Relaxed structures: Pna21 MgGeN2(100) on P42/mnm MgH2(101)

2 cells of MgGeN2(100) on 3 of MgH2(101), with [001] along [10-1]; the film is strained by +4.1% and +1.6% in the plane and −1.4% along its normal. The learned potential PET-MAD placed the film on the substrate, for up to three pairs of terminations. DFT then relaxed up to 6 Å on each side of the interface, with the rest of the substrate held and the rest of the film rigid, and the same atoms of each slab alone.

The interface (28 Ge, 96 H, 76 Mg and 56 N atoms), relaxed in r2SCAN+rVV10:
256
Lattice="0 5.3745 0 -13.4026 0 0 0 0 51.2" pbc="T T F"
H -12.558 2.51 6.719
H -8.09 2.51 6.719
H -3.623 2.51 6.719
H -12.015 5.19 6.721
H -7.548 5.19 6.721
H -3.08 5.19 6.721
Mg -13.222 0.994 7.538
Mg -8.755 0.994 7.538
Mg -4.287 0.994 7.538
Mg -11.344 3.679 7.539
Mg -6.877 3.679 7.539
Mg -2.409 3.679 7.539
H -10.325 2.025 8.188
H -5.858 2.025 8.188
H -1.39 2.025 8.188
H -9.779 4.713 8.189
H -5.312 4.713 8.189
H -0.844 4.713 8.189
H -12.537 0.812 9.296
H -8.069 0.812 9.296
H -3.602 0.812 9.296
H -12.029 3.503 9.299
H -7.561 3.503 9.299
H -3.094 3.503 9.299
Mg -11.136 1.924 9.978
Mg -6.668 1.924 9.978
Mg -2.201 1.924 9.978
Mg -8.967 4.611 9.977
Mg -4.5 4.611 9.977
Mg -0.032 4.611 9.977
H -10.316 0.348 10.733
H -5.849 0.348 10.733
H -1.381 0.348 10.733
H -9.793 3.038 10.738
H -5.326 3.038 10.738
H -0.858 3.038 10.738
H -12.014 1.826 11.721
H -7.546 1.826 11.721
H -3.078 1.826 11.721
H -12.555 4.51 11.718
H -8.087 4.51 11.718
H -3.619 4.51 11.718
Mg -11.169 0.242 12.461
Mg -6.701 0.242 12.461
Mg -2.234 0.242 12.461
Mg -8.935 2.93 12.461
Mg -4.468 2.93 12.461
Mg 0 2.93 12.461
H -9.807 1.375 13.218
H -5.34 1.375 13.218
H -0.872 1.375 13.218
H -10.297 4.062 13.218
H -5.829 4.062 13.218
H -1.362 4.062 13.218
H -12.041 0.137 14.188
H -7.573 0.137 14.188
H -3.106 0.137 14.188
H -12.531 2.824 14.188
H -8.063 2.824 14.188
H -3.595 2.824 14.188
Mg -8.935 1.269 14.945
Mg -4.468 1.269 14.945
Mg 0 1.269 14.945
Mg -11.169 3.956 14.945
Mg -6.701 3.956 14.945
Mg -2.234 3.956 14.945
H -10.297 2.401 15.702
H -5.829 2.401 15.702
H -1.362 2.401 15.702
H -9.807 5.088 15.702
H -5.34 5.088 15.702
H -0.872 5.088 15.702
H -12.531 1.163 16.671
H -8.063 1.163 16.671
H -3.595 1.163 16.671
H -12.041 3.851 16.671
H -7.573 3.851 16.671
H -3.106 3.851 16.671
Mg -11.169 2.295 17.428
Mg -6.701 2.295 17.428
Mg -2.234 2.295 17.428
Mg -8.935 4.983 17.428
Mg -4.468 4.983 17.428
Mg 0 4.983 17.428
H -10.297 0.74 18.185
H -5.829 0.74 18.185
H -1.362 0.74 18.185
H -9.807 3.427 18.185
H -5.34 3.427 18.185
H -0.872 3.427 18.185
H -12.041 2.19 19.155
H -7.573 2.19 19.155
H -3.106 2.19 19.155
H -12.531 4.877 19.155
H -8.063 4.877 19.155
H -3.595 4.877 19.155
Mg -11.169 0.634 19.912
Mg -6.701 0.634 19.912
Mg -2.234 0.634 19.912
Mg -8.935 3.322 19.912
Mg -4.468 3.322 19.912
Mg 0 3.322 19.912
H -0.832 1.729 20.574
H -1.341 4.449 20.628
H -5.372 1.774 20.695
H -10.268 4.479 20.71
H -5.808 4.468 20.655
H -9.829 1.828 20.77
H -12.125 0.442 21.63
H -3.116 0.486 21.643
H -12.456 3.123 21.628
H -7.947 3.225 21.611
H -3.613 3.184 21.553
H -7.587 0.486 21.746
Mg -0.073 1.603 22.327
Mg -2.202 4.193 22.31
Mg -4.413 1.688 22.412
Mg -11.213 4.307 22.431
Mg -6.57 4.263 22.381
Mg -8.846 1.821 22.503
H -1.399 2.671 22.935
H -0.982 0.053 23.112
H -10.008 0.411 23.06
H -5.409 0.138 23.167
H -5.827 2.715 23.211
H -9.84 3.292 23.357
H -3.252 4.048 23.795
H -12.665 1.458 24.127
H -3.7 1.573 24.244
H -12.119 4.044 24.228
H -7.398 4.111 24.295
H -7.965 1.435 24.359
Mg -9.001 4.965 24.354
Mg -4.366 5.209 24.678
Mg -0.125 5.199 24.727
H -1.018 3.562 25.141
Mg -6.51 2.623 25.186
Mg -2.862 3.042 25.386
H -4.877 3.539 25.433
Mg -12.856 2.671 25.52
H -10.016 5.069 25.766
H -2.95 5.089 25.83
H -6.012 0.22 25.902
H -9.518 2.841 26.395
Ge -13.023 0.354 27.33
N -6.488 2.34 27.337
N -2.788 2.486 27.313
Mg -9.703 0.425 27.403
N -9.549 2.525 27.367
Mg -2.878 0.449 27.502
Ge -6.305 0.478 27.471
N -13.087 2.312 27.515
Mg -4.584 3.086 28.136
N -7.85 5.013 28.05
Ge -7.973 3.119 28.177
Ge -1.282 3.091 28.185
N -1.128 4.976 28.203
Mg -11.345 3.109 28.3
N -11.462 5.227 28.343
N -4.777 5.245 28.317
N -1.378 2.538 29.999
N -8.072 2.559 29.953
Ge -11.32 0.419 30.107
Mg -7.961 0.397 30.057
Ge -4.612 0.43 30.115
Mg -1.232 0.396 30.084
N -11.171 2.31 30.215
N -4.493 2.32 30.155
N -9.755 5.002 30.797
N -3.08 5.001 30.802
Ge -9.63 3.112 30.892
Mg -6.276 3.086 30.949
Ge -2.93 3.1 30.874
Mg -12.999 3.081 30.952
N -12.839 5.227 31.043
N -6.162 5.24 31.019
Mg -9.643 0.393 32.745
Mg -2.942 0.393 32.745
N -9.498 2.562 32.674
N -2.797 2.562 32.674
Ge -12.988 0.42 32.806
Ge -6.287 0.42 32.806
N -13.129 2.307 32.889
N -6.428 2.307 32.889
N -7.834 5.005 33.512
N -1.132 5.005 33.512
Mg -11.309 3.079 33.649
Ge -7.96 3.111 33.6
Mg -4.607 3.079 33.649
Ge -1.258 3.111 33.6
N -11.442 5.235 33.724
N -4.74 5.235 33.724
N -8.092 2.548 35.382
N -1.391 2.548 35.382
Ge -11.31 0.423 35.507
Mg -7.958 0.392 35.457
Ge -4.609 0.423 35.507
Mg -1.256 0.392 35.457
N -11.185 2.318 35.594
N -4.483 2.318 35.594
N -9.777 4.995 36.217
N -3.076 4.995 36.217
Ge -9.638 3.109 36.3
Ge -2.936 3.109 36.3
Mg -12.994 3.079 36.361
Mg -6.293 3.079 36.361
N -12.849 5.249 36.431
N -6.148 5.249 36.431
N -9.498 2.562 38.085
N -2.797 2.562 38.085
Ge -12.988 0.42 38.217
Mg -9.643 0.393 38.157
Ge -6.287 0.42 38.217
Mg -2.942 0.393 38.157
N -13.129 2.307 38.301
N -6.428 2.307 38.301
N -7.834 5.005 38.924
N -1.132 5.005 38.924
Ge -7.96 3.111 39.011
Ge -1.258 3.111 39.011
Mg -11.309 3.079 39.06
Mg -4.607 3.079 39.06
N -11.442 5.235 39.136
N -4.74 5.235 39.136
N -8.102 2.554 40.808
N -1.4 2.554 40.808
Ge -11.324 0.397 40.924
Mg -7.962 0.39 40.885
Ge -4.623 0.397 40.924
Mg -1.261 0.39 40.885
N -11.179 2.299 40.998
N -4.478 2.299 40.998
N -9.775 4.995 41.621
N -3.074 4.995 41.621
Mg -12.957 3.086 41.702
Ge -9.666 3.123 41.678
Mg -6.256 3.086 41.702
Ge -2.964 3.123 41.678
N -12.87 5.252 41.816
N -6.169 5.252 41.816
N -9.516 2.531 43.522
N -2.815 2.531 43.522
Ge -12.892 0.35 43.679
Mg -9.685 0.388 43.657
Ge -6.191 0.35 43.679
Mg -2.983 0.388 43.657
N -13.09 2.285 43.738
N -6.388 2.285 43.738
Ge -7.904 3.216 44.031
Ge -1.203 3.216 44.031
N -7.838 4.97 44.193
N -1.137 4.97 44.193
Mg -11.328 3.209 44.409
Mg -4.627 3.209 44.409
N -11.412 5.204 44.512
N -4.711 5.204 44.512

The strained slab of Pna21 MgGeN2(100) alone (28 Ge, 28 Mg and 56 N atoms), relaxed in r2SCAN+rVV10:
112
Lattice="0 5.3745 0 -13.4026 0 0 0 0 30.24" pbc="T T F"
N -9.529 2.494 6.527
N -2.828 2.494 6.527
Mg -9.619 0.504 6.622
Mg -2.918 0.504 6.622
N -13.096 2.269 6.857
N -6.394 2.269 6.857
Ge -13.038 0.512 6.984
Ge -6.336 0.512 6.984
Ge -8.047 3.027 7.347
Ge -1.345 3.027 7.347
N -7.855 4.962 7.291
N -1.153 4.961 7.291
Mg -11.254 3.061 7.374
Mg -4.553 3.061 7.374
N -11.427 5.2 7.515
N -4.725 5.2 7.515
N -8.065 2.562 9.215
N -1.364 2.562 9.215
Ge -11.277 0.432 9.347
Mg -7.975 0.404 9.318
Ge -4.576 0.433 9.347
Mg -1.274 0.404 9.318
N -11.167 2.306 9.416
N -4.466 2.306 9.416
N -9.758 4.989 10.021
N -3.057 4.989 10.021
Mg -12.977 3.071 10.142
Ge -9.612 3.087 10.097
Mg -6.275 3.071 10.142
Ge -2.911 3.087 10.097
N -12.837 5.234 10.224
N -6.136 5.234 10.224
N -9.488 2.557 11.888
N -2.786 2.557 11.888
Ge -12.978 0.415 12.02
Mg -9.633 0.388 11.959
Ge -6.277 0.415 12.02
Mg -2.931 0.388 11.959
N -13.119 2.302 12.103
N -6.417 2.302 12.103
N -7.823 5 12.726
N -1.122 5 12.726
Ge -7.949 3.105 12.814
Ge -1.248 3.105 12.814
Mg -11.298 3.073 12.863
Mg -4.597 3.073 12.863
N -11.431 5.23 12.938
N -4.73 5.23 12.938
N -8.082 2.542 14.596
N -1.381 2.542 14.596
Ge -11.3 0.417 14.721
Mg -7.947 0.386 14.671
Ge -4.599 0.417 14.721
Mg -1.246 0.386 14.671
N -11.174 2.313 14.808
N -4.473 2.313 14.808
N -9.767 4.99 15.431
N -3.065 4.99 15.431
Ge -9.627 3.104 15.514
Ge -2.926 3.104 15.514
Mg -12.984 3.073 15.575
Mg -6.283 3.073 15.575
N -12.839 5.243 15.645
N -6.137 5.243 15.645
N -9.488 2.557 17.299
N -2.786 2.557 17.299
Ge -12.978 0.415 17.431
Mg -9.633 0.388 17.371
Ge -6.277 0.415 17.431
Mg -2.931 0.388 17.371
N -13.119 2.302 17.515
N -6.417 2.302 17.515
N -7.823 5 18.138
N -1.122 5 18.138
Ge -7.949 3.105 18.225
Ge -1.248 3.105 18.225
Mg -11.298 3.073 18.274
Mg -4.597 3.073 18.274
N -11.431 5.23 18.35
N -4.73 5.23 18.35
N -8.091 2.549 20.022
N -1.39 2.549 20.022
Ge -11.314 0.392 20.138
Mg -7.952 0.385 20.098
Ge -4.613 0.392 20.138
Mg -1.251 0.385 20.098
N -11.169 2.293 20.212
N -4.467 2.293 20.212
N -9.764 4.99 20.835
N -3.063 4.99 20.835
Mg -12.947 3.081 20.916
Ge -9.655 3.117 20.892
Mg -6.246 3.081 20.916
Ge -2.954 3.117 20.892
N -12.86 5.246 21.03
N -6.158 5.246 21.03
N -9.506 2.526 22.736
N -2.804 2.526 22.736
Ge -12.882 0.345 22.893
Ge -6.18 0.345 22.893
Mg -9.674 0.383 22.871
Mg -2.973 0.383 22.871
N -13.079 2.28 22.952
N -6.378 2.28 22.952
Ge -7.894 3.211 23.244
Ge -1.193 3.211 23.244
N -7.828 4.965 23.407
N -1.127 4.965 23.407
Mg -11.318 3.204 23.623
Mg -4.616 3.204 23.623
N -11.402 5.199 23.726
N -4.701 5.199 23.726
